Relaxed crystal structures

Au2SnF8 (P-1), relaxed in r2SCAN+rVV10:
{"group": "P-1", "cell": {"a": 5.031, "b": 5.659, "c": 6.012, "alpha": 93.97, "beta": 107.46, "gamma": 104.01}, "sites": [["Au", "2i", 0.244, 0.6529, 0.582], ["Sn", "1a", 0, 0, 0], ["F", "2i", 0.1958, 0.7604, 0.8882], ["F", "2i", 0.2004, 0.2379, 0.8541], ["F", "2i", 0.3128, 0.5629, 0.2979], ["F", "2i", 0.3355, 0.0833, 0.3023]]}

Sn4SI6 (C2/m), relaxed in r2SCAN+rVV10:
{"group": "C2/m", "cell": {"a": 14.187, "b": 4.409, "c": 25.246, "beta": 93.5}, "sites": [["Sn", "4i", 0.0359, 0, 0.2161], ["Sn", "4i", 0.1306, 0, 0.4834], ["Sn", "4i", 0.2048, 0, 0.6457], ["Sn", "4i", 0.2783, 0, 0.084], ["S", "4i", 0.2768, 0, 0.5518], ["I", "4i", 0.0611, 0, 0.899], ["I", "4i", 0.1377, 0, 0.3347], ["I", "4i", 0.3197, 0, 0.8179], ["I", "4i", 0.3568, 0, 0.9744], ["I", "4i", 0.3979, 0, 0.2519], ["I", "4i", 0.4307, 0, 0.4176]]}
